Relaxed structures: P6/mmm YSi2(10-10) on Fm-3m CaS(100)

5 cells of YSi2(10-10) on 5 of CaS(100), with [2-42-3] along [01-3]; the film is strained by +1.1% and −1.2% in the plane and +0.6% along its normal. The learned potential PET-MAD placed the film on the substrate, for up to three pairs of terminations. DFT then relaxed up to 6 Å on each side of the interface, with the rest of the substrate held and the rest of the film rigid, and the same atoms of each slab alone.

The interface (35 Ca, 35 S, 40 Si and 20 Y atoms), relaxed in r2SCAN+rVV10:
130
Lattice="4.0193 8.0386 0 -8.0386 4.0193 0 0 0 46.08" pbc="T T F"
S -2.006 2.008 6.723
S -6.026 6.027 6.723
S -2.006 6.027 6.723
S 2.013 6.027 6.723
S -2.006 10.046 6.723
Ca -4.016 4.017 6.805
Ca 0.003 4.017 6.805
Ca -4.016 8.036 6.805
Ca 0.003 8.036 6.805
Ca -4.016 12.055 6.805
S 0 -0.001 9.598
Ca -2.007 2.009 9.563
S -4.019 4.019 9.598
S 0 4.019 9.598
Ca -6.027 6.028 9.563
Ca -2.007 6.028 9.563
Ca 2.012 6.028 9.563
S -4.019 8.038 9.598
S 0 8.038 9.598
Ca -2.007 10.047 9.563
Ca 0 0 12.421
S -2.01 2.01 12.421
Ca -4.019 4.019 12.421
Ca 0 4.019 12.421
S -6.029 6.029 12.421
S -2.01 6.029 12.421
S 2.01 6.029 12.421
Ca -4.019 8.039 12.421
Ca 0 8.039 12.421
S -2.01 10.048 12.421
S 0 0 15.263
Ca -2.01 2.01 15.263
S -4.019 4.019 15.263
S 0 4.019 15.263
Ca -6.029 6.029 15.263
Ca -2.01 6.029 15.263
Ca 2.01 6.029 15.263
S -4.019 8.039 15.263
S 0 8.039 15.263
Ca -2.01 10.048 15.263
Ca 0 0 18.105
S -2.01 2.01 18.105
Ca -4.019 4.019 18.105
Ca 0 4.019 18.105
S -6.029 6.029 18.105
S -2.01 6.029 18.105
S 2.01 6.029 18.105
Ca -4.019 8.039 18.105
Ca 0 8.039 18.105
S -2.01 10.048 18.105
Ca -2.012 2.001 20.931
S -0.001 4.019 20.902
Ca -6.023 6.027 20.927
Ca -2.019 6.029 20.927
Ca 2.009 6.036 20.93
S -4.011 8.056 20.95
Ca -2.011 10.047 20.949
S -4.032 4.001 20.951
S -0.017 8.049 20.953
S -4.005 12.046 20.954
S -2.001 2.004 23.721
Ca -0.003 4.018 23.691
S -6.023 6.039 23.709
S -2.021 6.016 23.708
S 1.994 6.032 23.721
Ca -0.02 0.027 23.798
Ca -3.998 4.033 23.789
Ca -4.047 8.02 23.786
Ca 0.014 8.01 23.796
S -2.015 10.045 23.937
Si -3.097 1.602 26.521
Si -5.676 4.952 26.521
Si 3.067 6.414 26.514
Si -2.39 7.08 26.516
Si -0.018 4.006 26.724
Y -2.024 10.037 26.696
Y -0.413 1.174 27.785
Y -2.817 4.401 27.766
Y 0.382 6.838 27.783
Y -5.254 7.634 27.76
Si -5.593 4.733 28.818
Si -2.481 7.304 28.813
Si 0.624 9.662 28.808
Si -4.677 10.409 28.804
Si -0.016 4.007 28.963
Si -1.688 2.734 30.047
Si 1.658 5.276 30.046
Si -4.034 6.017 30.046
Si -7.192 3.596 30.066
Si -0.878 8.429 30.066
Y 1.198 2.417 31.256
Y -4.438 3.189 31.26
Y -1.232 5.592 31.257
Y 1.992 8.023 31.277
Y -3.635 8.839 31.261
Si -1.626 2.799 32.361
Si 1.589 5.21 32.361
Si -4.038 6.014 32.361
Si -0.822 8.426 32.361
Si -3.234 11.641 32.361
Si -0.018 4.003 33.556
Si -5.645 4.807 33.556
Si 3.198 6.414 33.556
Si -2.429 7.218 33.556
Si 0.786 9.63 33.556
Y -0.421 1.188 34.666
Y -2.833 4.404 34.666
Y 0.383 6.815 34.666
Y -5.244 7.619 34.666
Y -2.029 10.031 34.666
Si -0.017 4 35.868
Si -5.644 4.804 35.868
Si 3.198 6.412 35.868
Si -2.429 7.215 35.868
Si 0.787 9.627 35.868
Si -1.627 2.802 37.087
Si 1.589 5.214 37.087
Si -4.038 6.018 37.087
Si -0.823 8.429 37.087
Si -3.235 11.645 37.087
Y 1.191 2.394 38.27
Y -4.436 3.198 38.27
Y -1.221 5.61 38.27
Y 1.994 8.021 38.27
Y -3.632 8.825 38.27
Si -1.625 2.791 39.363
Si 1.591 5.203 39.363
Si -4.036 6.006 39.363
Si -0.821 8.418 39.363
Si -3.232 11.633 39.363

The strained slab of P6/mmm YSi2(10-10) alone (40 Si and 20 Y atoms), relaxed in r2SCAN+rVV10:
60
Lattice="4.0193 8.0386 0 -8.0386 4.0193 0 0 0 25.92" pbc="T T F"
Si -0.021 4.003 6.587
Si -5.648 4.807 6.587
Si 3.195 6.415 6.587
Si -2.432 7.219 6.587
Si 0.783 9.631 6.587
Y -0.423 1.191 7.704
Y -2.835 4.406 7.704
Y 0.38 6.818 7.704
Y -5.247 7.622 7.704
Y -2.032 10.033 7.704
Si -0.023 4.007 8.846
Si -5.65 4.811 8.846
Si 3.192 6.418 8.846
Si -2.435 7.222 8.846
Si 0.781 9.634 8.846
Si -1.627 2.795 10.059
Si 1.589 5.207 10.059
Si -4.038 6.011 10.059
Si -0.823 8.422 10.059
Si -3.234 11.638 10.059
Y 1.185 2.394 11.259
Y -4.442 3.198 11.259
Y -1.226 5.609 11.259
Y 1.989 8.021 11.259
Y -3.638 8.825 11.259
Si -1.629 2.797 12.363
Si 1.586 5.209 12.363
Si -4.041 6.013 12.363
Si -0.826 8.424 12.363
Si -3.237 11.64 12.363
Si -0.021 4.001 13.558
Si -5.648 4.805 13.558
Si 3.194 6.413 13.558
Si -2.433 7.216 13.558
Si 0.783 9.628 13.558
Y -0.424 1.186 14.668
Y -2.836 4.402 14.668
Y 0.38 6.813 14.668
Y -5.247 7.617 14.668
Y -2.032 10.029 14.668
Si -0.02 3.998 15.87
Si -5.647 4.802 15.87
Si 3.195 6.41 15.87
Si -2.432 7.214 15.87
Si 0.784 9.625 15.87
Si -1.63 2.8 17.089
Si 1.585 5.212 17.089
Si -4.042 6.016 17.089
Si -0.826 8.427 17.089
Si -3.238 11.643 17.089
Y 1.188 2.392 18.272
Y -4.439 3.196 18.272
Y -1.224 5.608 18.272
Y 1.991 8.019 18.272
Y -3.636 8.823 18.272
Si -1.628 2.789 19.365
Si 1.588 5.201 19.365
Si -4.039 6.005 19.365
Si -0.824 8.416 19.365
Si -3.236 11.632 19.365
